Relaxed crystal structures

KMoS2 (P-1), no spin, relaxed in r2SCAN:
{"group": "P-1", "cell": {"a": 7.047, "b": 6.768, "c": 7.805, "alpha": 77.85, "beta": 77.33, "gamma": 60.95}, "sites": [["Mo", "2i", 0.3092, 0.2517, 0.4961], ["Mo", "2i", 0.7089, 0.2996, 0.5003], ["K", "2i", 0.2648, 0.36, -0.0071], ["K", "2i", 0.75, 0.1198, 0.0003], ["S", "2i", 0.0668, 0.0637, 0.6531], ["S", "2i", 0.5653, 0.0472, 0.701], ["S", "2i", 0.0427, 0.5526, 0.6716], ["S", "2i", 0.5288, 0.5505, 0.7231]]}

RbMoS2 (R-3m), relaxed in r2SCAN:
{"group": "R-3m", "cell": {"a": 3.743, "c": 22.465}, "sites": [["Rb", "3a", 0, 0, 0], ["Mo", "3b", 0, 0, 0.5], ["S", "6c", 0, 0, 0.2263]]}

MnCrS2 (R-3m), relaxed in r2SCAN:
{"group": "R-3m", "cell": {"a": 3.617, "c": 17.713}, "sites": [["Mn", "3a", 0, 0, 0], ["Cr", "3b", 0, 0, 0.5], ["S", "6c", 0, 0, 0.2494]]}

NiMnS2 (R-3m), relaxed in r2SCAN:
{"group": "R-3m", "cell": {"a": 3.59, "c": 17.433}, "sites": [["Mn", "3a", 0, 0, 0], ["Ni", "3b", 0, 0, 0.5], ["S", "6c", 0, 0, 0.2435]]}
